Relaxed structures: amorphous Co45B35Fe20

A learned potential made each cell by melting and quenching, and DFT then relaxed it at 0 K.

A cell of the glass, with its volume free (35 B, 45 Co and 20 Fe atoms), relaxed in r2SCAN:
100
Lattice="9.6674 0 0 0 9.6674 0 0 0 9.6674" pbc="T T T"
Fe 2.528 1.174 0.136
Co 0.152 1.312 0.105
B 4.25 2.725 0.209
Fe 6.36 7.271 0.237
Co 6.302 2.526 0.327
Fe 8.685 6.245 0.378
Co 1.141 7.259 0.424
Co 8.52 8.799 0.368
Co 8.779 3.557 0.518
Co 6.301 9.662 0.555
Fe 3.642 6.691 0.683
B 0.843 9.269 0.777
B 2.783 4.947 1.242
B 0.803 2.697 1.35
Co 4.824 4.546 1.414
Co 4.551 1.062 1.519
Co 2.734 8.917 1.545
B 4.906 8.508 1.587
B 6.71 5.566 1.669
Co 7.883 1.227 1.77
Co 2.827 2.939 1.765
Co 0.921 4.615 1.951
B 8.516 4.958 1.975
B 5.094 2.791 2.231
Co 7.02 3.657 2.344
Co 1.047 0.964 2.411
Co 0.036 8.317 2.395
B 3.703 7.613 2.541
B 2.927 0.869 2.6
B 0.004 6.258 2.614
Co 7.833 6.922 2.627
Co 1.952 6.743 2.674
Co 6.666 8.988 2.823
Co 9.133 2.791 2.919
Co 5.398 6.694 2.872
Fe 3.229 4.95 3.413
B 6.74 5.307 3.602
Fe 4.4 9.329 3.661
Co 5.911 1.597 3.758
Co 1.513 3.291 3.938
Co 5.254 4.03 3.855
B 1.132 5.362 3.919
B 0.182 9.433 3.936
Fe 3.551 2.192 4.011
Fe 2.109 8.685 4.021
Fe 8.744 4.837 4.059
B 8.24 8.471 4.149
Fe 8.184 0.886 4.159
B 3.748 7.147 4.169
B 0.553 1.499 4.32
B 7.324 3.026 4.279
Fe 0.167 7.144 4.689
B 5.422 7.725 4.693
Co 7.195 6.781 4.919
Co 4.912 5.928 5.338
B 5.35 2.882 5.392
Co 6.389 9.234 5.412
B 2.72 0.273 5.493
Co 2.399 6.422 5.497
Fe 9.047 2.798 5.583
Co 0.57 0.043 5.842
Co 6.845 4.419 5.774
Co 0.883 4.618 5.812
Fe 3.417 3.919 5.892
Co 3.902 8.308 5.942
Co 4.382 1.241 6.048
B 8.643 5.613 5.959
Co 1.761 2.076 6.074
B 8.178 0.245 6.183
Co 6.888 1.852 6.171
B 1.742 8.159 6.335
Co 8.448 7.966 6.522
B 3.85 5.865 6.981
Co 5.934 7.467 7.141
B 5.144 9.366 7.154
B 2.234 5.07 7.326
B 5.574 5.395 7.287
Fe 0.394 6.343 7.448
Co 2.672 0.086 7.527
Fe 5.337 3.258 7.539
Co 8.913 1.406 7.58
Co 7.636 5.918 7.638
Fe 0.597 3.424 7.848
Co 7.766 3.48 7.811
Co 7.054 9.466 7.895
B 1.202 1.355 8.022
Co 2.994 2.658 8.025
Co 2.627 7.15 7.968
B 6.78 1.765 8.181
Fe 0.426 8.834 8.203
B 4.727 6.537 8.493
B 8.035 7.684 8.452
Co 4.838 1.172 8.552
B 8.966 4.838 8.673
Fe 3.786 4.733 8.819
Fe 4.45 8.602 9.072
Fe 6.397 4.866 9.348
Co 1.383 5.047 9.279
B 2.334 8.673 9.28
B 7.897 1.132 9.37

A cell of the glass, with its volume free (35 B, 45 Co and 20 Fe atoms), relaxed in r2SCAN:
100
Lattice="9.6988 0 0 0 9.6988 0 0 0 9.6988" pbc="T T T"
B 7.566 6.393 0.003
Co 3.975 6.946 0.004
Co 6.12 4.916 0.142
B 4 2.22 0.224
Fe 0.013 6.772 0.163
Co 3.449 0.06 0.329
B 5.253 8.547 0.295
Co 9.274 1.013 0.543
B 7.317 0.763 0.698
B 2.266 6.097 0.668
B 0.019 8.747 0.737
Fe 7.551 8.39 0.754
B 1.443 0.154 0.865
Fe 3.581 4.376 0.864
Co 7.394 2.79 0.959
B 5.306 2.982 1.158
Co 1.979 8.006 1.261
Co 5.843 6.936 1.447
Fe 5.475 0.764 1.507
B 9.288 4.089 1.627
B 4.138 8.316 1.661
B 1.285 1.539 1.861
Co 7.896 5.631 1.95
Co 3.548 2.152 2.126
Co 1.484 3.492 2.222
Fe 1.145 5.824 2.328
Co 3.625 6.446 2.362
Co 9.313 7.733 2.405
Fe 5.57 4.681 2.481
B 7.787 3.629 2.734
B 7.364 7.676 2.725
Fe 7.782 0.37 2.771
Co 9.282 2.248 2.888
Co 3.117 9.532 3.023
Co 5.616 8.697 3.128
Fe 0.668 9.648 3.075
Co 5.956 2.456 3.152
B 1.711 7.664 3.157
B 1.954 1.685 3.44
B 4.849 0.776 3.477
Co 3.407 4.239 3.459
B 8.361 6.478 3.729
Co 9.384 4.558 3.762
B 7.293 4.839 3.854
Co 6.285 6.548 3.994
B 1.639 4.871 4.153
B 4.461 5.741 4.218
Co 3.842 2.115 4.549
Co 2.679 6.484 4.6
Co 0.332 7.092 4.638
B 2.043 8.483 4.593
Co 7.936 8.372 4.721
Co 1.472 3.023 4.791
Co 7.672 3.025 4.776
Co 6.413 0.684 4.869
Co 9.226 1.127 5.012
B 5.895 8.169 5.039
Co 5.668 4.452 5.142
Co 4.16 9.204 5.237
Co 1.916 0.656 5.265
B 5.783 2.54 5.394
B 9.434 3.245 5.548
Fe 8.057 5.598 5.589
Co 3.286 4.346 5.9
Fe 0.85 5.346 6.073
Fe 4.714 6.77 6.103
B 8.1 0.081 6.262
B 2.855 2.306 6.257
B 6.762 6.953 6.278
Co 0.174 8.832 6.315
Co 2.361 8.075 6.487
B 2.781 6.142 6.642
Co 4.772 1.367 6.737
B 5.027 3.481 6.805
Fe 6.339 8.949 6.802
Fe 7.199 1.851 6.984
Co 8.69 3.938 7.197
Fe 1.171 3.132 7.261
Co 6.538 4.976 7.44
Co 2.39 0.786 7.558
Fe 9.547 1.254 7.577
B 2.194 4.838 7.693
Co 8.553 6.669 7.677
Fe 4.067 8.645 7.908
Co 3.366 3.112 8.104
B 0.334 5.262 8.11
Fe 4.281 5.339 8.066
Co 8.301 9.124 8.333
Fe 1.915 6.759 8.419
Fe 6.154 7.243 8.47
B 4.118 1.201 8.551
B 7.456 3.398 8.646
Co 5.624 2.764 8.747
Co 1.086 8.988 8.7
Co 5.989 0.302 8.878
B 7.753 1.595 8.941
B 9.478 2.864 9.056
Co 8.621 4.684 9.509
Fe 1.792 2.056 9.648
Co 1.377 4.443 9.587

A cell of the glass, with its volume free (35 B, 45 Co and 20 Fe atoms), relaxed in r2SCAN:
100
Lattice="9.6775 0 0 0 9.6775 0 0 0 9.6775" pbc="T T T"
B 9.228 9.256 0.106
Co 3.104 6.932 0.246
Fe 0.441 1.527 0.51
Co 8.43 5.838 0.571
Co 1.427 8.61 0.622
B 7.998 2.245 0.776
B 9.371 7.583 0.803
Co 1.191 5.785 0.921
Fe 4.888 0.366 0.957
Co 7.456 0.382 0.971
B 4.84 5.899 0.952
B 3.355 8.799 1.019
Co 2.025 3.302 1.175
Co 4.625 3.79 1.241
Co 9.408 3.7 1.256
B 6.623 6.083 1.398
Co 7.07 3.928 1.722
Co 7.569 7.812 1.674
B 3.925 2.041 1.788
Co 2.502 0.764 2.144
Fe 4.769 7.702 2.158
Fe 0.08 9.434 2.315
Fe 3.194 5.468 2.382
Co 5.859 1.835 2.549
B 6.182 9.399 2.536
Co 0.079 7.074 2.684
Co 8.166 1.925 2.793
Fe 2.541 8.073 2.801
Co 5.527 5.451 2.919
B 7.861 9.301 3.033
Co 0.749 2.168 3.085
B 8.675 3.797 3.116
Co 0.882 4.542 3.103
B 4.965 3.56 3.229
Co 2.992 3.116 3.278
Fe 7.978 5.772 3.299
B 1.679 6.303 3.506
Co 4.475 9.625 3.741
Co 6.438 7.724 3.769
B 9.01 0.687 4.085
B 2.964 1.317 4.131
Fe 6.797 3.597 4.236
B 4.611 6.654 4.214
B 1.163 7.85 4.341
Co 1.304 0.255 4.452
Co 6.906 0.527 4.499
B 2.256 4.827 4.511
Co 4.804 2.159 4.825
Co 8.783 8.438 4.774
B 2.875 8.629 4.84
Co 4.215 4.587 4.866
Co 9.05 3.428 5.096
Fe 0.379 5.949 5.075
Co 2.826 6.704 5.098
Fe 1.726 2.8 5.339
B 8.168 5.247 5.29
Co 6.225 5.876 5.286
B 6.912 7.789 5.613
Co 4.868 8.11 5.746
B 5.4 0.459 5.793
Co 3.367 0.459 5.997
B 5.606 3.602 6.034
Fe 9.171 0.953 6.139
Co 6.946 2.064 6.346
Co 1.153 8.345 6.323
B 1.476 0.931 6.48
Co 2.351 4.839 6.639
Fe 8.443 6.895 6.586
Co 7.33 4.464 6.878
B 1.207 6.456 6.905
Co 6.976 9.274 6.883
B 8.758 2.835 7.03
Co 3.569 2.892 7.02
Co 4.774 4.931 7.262
B 9.009 8.841 7.315
Co 9.669 4.826 7.364
Fe 6.176 6.852 7.493
Fe 3.321 7.137 7.477
B 5.113 8.744 7.728
B 2.663 1.188 7.765
Fe 5.031 1.205 7.763
B 6.04 3.24 7.789
Co 1.028 2.602 7.896
Co 0.975 0.092 8.257
B 7.999 5.806 8.319
Fe 8.28 1.098 8.447
B 1.563 5.737 8.462
Co 0.281 7.284 8.54
Co 3.41 9.225 8.746
B 4.675 3.354 8.788
B 4.639 6.145 8.843
Fe 8.305 3.588 8.924
B 6.287 9.638 8.948
Fe 7.74 8.028 8.953
Fe 3.101 4.597 9.115
B 0.783 4.267 9.231
Fe 6.237 4.95 9.286
Co 3.371 1.996 9.472
Co 6.17 2.202 9.613
Co 5.426 7.836 9.591

A cell of the glass, with its volume free (35 B, 45 Co and 20 Fe atoms), relaxed in r2SCAN:
100
Lattice="9.669 0 0 0 9.669 0 0 0 9.669" pbc="T T T"
Fe 0.708 5.112 0.076
Co 8.178 6.311 0.135
B 6.434 2.98 0.269
Co 6.363 8.219 0.401
Co 8.204 3.856 0.509
Co 4.485 6.075 0.511
Co 1.663 8.566 0.577
Fe 8.952 8.831 0.658
Co 3.038 1.041 0.779
Co 4.529 3.211 0.838
B 0.29 7.014 0.847
Co 7.762 1.407 1.003
B 3.531 7.742 1.046
B 4.503 9.253 1.245
Co 0.817 1.148 1.475
B 0.092 3.145 1.528
B 6.082 0.334 1.581
Fe 2.099 3.319 1.619
B 3.554 4.751 1.601
Fe 2.113 6.359 1.723
B 5.909 6.626 1.769
B 6.074 2.3 1.878
Co 6.269 4.601 2.103
B 7.518 9.11 2.14
Co 9.501 5.184 2.25
Co 7.774 7.083 2.182
Co 4.504 1.183 2.645
B 2.48 1.552 2.717
Co 8.196 2.949 2.799
Co 3.141 8.642 2.779
Fe 0.48 7.822 2.927
Co 5.646 8.407 2.865
Co 9.054 0.458 2.975
B 2.464 4.751 3.007
Co 4.231 6.175 3.008
Co 4.176 3.571 3.214
Fe 6.742 1.029 3.5
Fe 0.865 2.732 3.618
B 7.932 4.766 3.596
Co 6.485 6.23 4.049
B 8.587 6.387 3.95
Co 1.562 0.2 4.103
Co 7.782 8.435 4.174
B 5.131 4.849 4.349
B 4.388 7.744 4.301
Fe 0.894 5.243 4.354
B 3.15 5.027 4.548
Co 6.53 3.393 4.575
Fe 2.287 7.281 4.633
Fe 3.058 1.939 4.651
B 5.12 1.931 4.677
B 8.586 3.393 4.748
B 9.566 9.023 4.723
Co 4.364 9.656 4.808
Fe 8.849 1.321 5.123
B 2.159 3.624 5.215
Co 9.627 7.158 5.482
Co 8.321 5.134 5.635
Co 4.35 6.229 5.595
B 7.612 6.993 5.566
B 1.278 1.624 5.716
Fe 4.215 3.658 5.749
Co 5.899 8.033 5.665
Co 6.552 0.773 5.806
B 2.672 0.466 6.012
Co 0.386 3.525 6.125
B 5.772 2.581 6.32
Fe 1.038 9.059 6.434
Fe 6.158 4.966 6.538
Co 2.367 5.18 6.533
Co 8.268 8.834 6.597
B 1.567 7.051 6.74
Co 3.4 8.291 6.684
Co 7.717 2.825 6.819
B 0.395 5.619 6.799
Co 4.278 1.112 7.065
Co 2.436 2.693 7.201
Co 0.067 1.42 7.375
B 4.165 5.041 7.464
Co 7.38 6.689 7.551
B 6.196 1.579 7.689
Fe 5.969 8.996 7.686
B 1.154 4.291 7.885
Co 5.076 6.787 7.889
Fe 8.696 4.618 8.031
Co 5.078 3.236 8.114
Fe 2.092 0.478 8.34
Co 0.194 7.289 8.283
B 9.549 9.258 8.268
Co 7.707 0.641 8.444
B 7.975 8.247 8.626
B 8.521 2.483 8.744
Fe 2.562 6.803 8.7
B 3.486 2.231 8.941
Co 2.939 4.379 9.028
Fe 3.972 8.745 8.96
Fe 6.277 5.01 9.135
Co 0.929 2.759 9.251
B 9.523 0.99 9.387
Co 5.395 1.107 9.495
